Relaxed surfaces of P3Y7S5Cu2 (P3m1)

Miller indices refer to the conventional cell with roughly a = 3.9 Å, c = 25.9 Å. A slab's termination, or an adsorbate's site, needn't be the most stable one. Unless it was free, the lattice is the bulk crystal's, which may come from another functional.

A (0001) slab (2 Cu, 3 P, 5 S and 7 Y atoms), relaxed in r2SCAN with the first 9 atoms held:
17
Lattice="3.9325 0 0 -1.9662 3.4056 0 0 0 39.2319" pbc="T T F"
Y 0 0 13.194
S 1.966 1.135 14.768
Y 0 2.27 16.447
P 0 0 18.026
Y 1.966 1.135 19.59
S 0 2.27 21.289
Y 0 0 22.931
S 1.966 1.135 24.463
Y 0 2.27 25.988
Cu 0 2.27 7.926
P 0 0 8.208
Y 1.966 1.135 9.8
S 0 2.27 11.579
S 0 0 27.64
Y 1.966 1.135 29.416
P 0 2.27 31.002
Cu 0 0 31.293

A (10-15) slab (8 Cu, 12 P, 20 S and 28 Y atoms), relaxed in r2SCAN with the first 32 atoms held:
68
Lattice="3.9325 0 0 1.9662 30.822 0 0 0 25.7344" pbc="T T F"
P 3.932 16.332 11.083
Y 1.966 10.319 11.183
S 3.932 12.326 11.152
Y 1.966 14.429 11.184
S 3.932 8.42 11.287
Y 1.966 2.477 11.434
S 3.932 4.52 11.426
Y 1.966 6.516 11.387
P 3.932 0.546 11.516
S 1.966 27.398 11.608
Y 3.932 29.425 11.59
Y 3.932 21.394 11.714
S 1.966 23.487 11.74
Y 3.932 25.459 11.685
P 1.966 19.483 11.81
Cu 3.932 18.329 12.407
Cu 3.932 15.609 13.327
P 1.966 14.45 13.922
Y 3.932 8.437 14.022
S 1.966 10.444 13.99
Y 3.932 12.547 14.022
S 1.966 6.539 14.125
Y 3.932 4.635 14.225
Y 3.932 0.596 14.272
S 1.966 2.639 14.265
S 3.932 25.517 14.447
Y 1.966 27.544 14.428
P 3.932 29.487 14.354
Y 1.966 23.577 14.523
P 3.932 17.601 14.648
Y 1.966 19.513 14.553
S 3.932 21.606 14.578
P 1.966 18.143 8.157
S 1.966 10.286 8.293
S 1.966 14.12 8.257
Cu 3.932 19.236 8.319
Y 3.932 16.283 8.391
P 1.966 2.468 8.546
S 1.966 6.407 8.494
Y 3.932 12.172 8.532
S 3.932 29.28 8.649
Y 3.932 8.405 8.684
Y 3.932 0.521 8.847
Y 3.932 4.368 8.762
S 3.932 25.411 8.811
P 3.932 21.475 8.908
Y 1.966 27.376 9.006
Y 1.966 23.339 9.067
Cu 1.966 20.275 9.546
Cu 1.966 17.489 10.465
Cu 1.966 16.446 15.267
Cu 1.966 13.658 16.188
Y 1.966 6.54 16.727
Y 1.966 10.592 16.671
P 3.932 12.455 16.819
Y 1.966 2.739 16.871
S 3.932 8.537 16.905
Y 3.932 29.513 17.021
S 3.932 4.649 17.124
Y 3.932 25.639 17.097
S 3.932 0.776 17.198
Y 3.932 21.737 17.195
Y 3.932 17.646 17.341
P 1.966 27.58 17.322
Cu 3.932 14.695 17.409
S 1.966 23.641 17.407
S 1.966 19.804 17.489
P 1.966 15.787 17.573

A (10-16) slab (8 Cu, 12 P, 20 S and 28 Y atoms), relaxed in r2SCAN with the first 34 atoms held:
68
Lattice="3.9325 0 0 0 32.8265 0 0 0 24.9652" pbc="T T F"
P 1.966 30.659 10.315
Y 0 32.572 10.386
S 1.966 1.828 10.592
Y 0 3.797 10.708
S 1.966 5.736 10.799
Cu 0 29.459 10.811
Y 0 7.757 10.956
P 1.966 9.699 11.05
Y 0 11.63 11.136
S 1.966 13.666 11.305
Y 0 15.658 11.438
S 1.966 17.563 11.503
Cu 0 26.668 11.492
Y 0 19.464 11.564
S 1.966 21.466 11.706
Y 0 23.558 11.92
P 1.966 25.463 11.984
P 0 28.539 12.981
Y 1.966 30.452 13.051
S 0 32.535 13.257
Y 1.966 1.677 13.373
S 0 3.616 13.464
Cu 1.966 27.339 13.476
Y 1.966 5.637 13.621
P 0 7.579 13.716
Y 1.966 9.51 13.801
S 0 11.546 13.97
Y 1.966 13.538 14.103
S 0 15.443 14.169
Y 1.966 17.344 14.229
Cu 1.966 24.548 14.158
S 0 19.346 14.372
Y 1.966 21.439 14.585
P 0 23.343 14.65
P 0 0.071 7.635
S 0 4.024 7.838
Y 1.966 1.935 7.9
S 0 7.881 8.012
Y 1.966 5.963 8.206
P 0 11.873 8.258
Cu 1.966 31.89 8.315
Y 1.966 9.908 8.389
S 0 15.796 8.546
Y 1.966 13.746 8.638
S 0 19.669 8.679
Y 1.966 17.768 8.909
S 0 23.482 8.98
Y 1.966 21.521 9.083
P 0 27.474 9.22
Y 1.966 25.609 9.298
Cu 1.966 28.542 9.444
Cu 0 25.46 15.526
P 1.966 26.526 15.748
Y 0 28.391 15.667
Y 0 32.461 15.876
S 1.966 30.512 16
Y 0 3.511 16.115
S 1.966 1.503 16.254
Y 0 7.375 16.375
P 1.966 5.426 16.507
Y 0 11.416 16.575
S 1.966 9.433 16.732
Cu 0 22.118 16.658
Y 0 15.202 16.759
S 1.966 13.291 16.994
S 1.966 17.172 17.115
Y 0 19.239 17.07
P 1.966 21.104 17.327
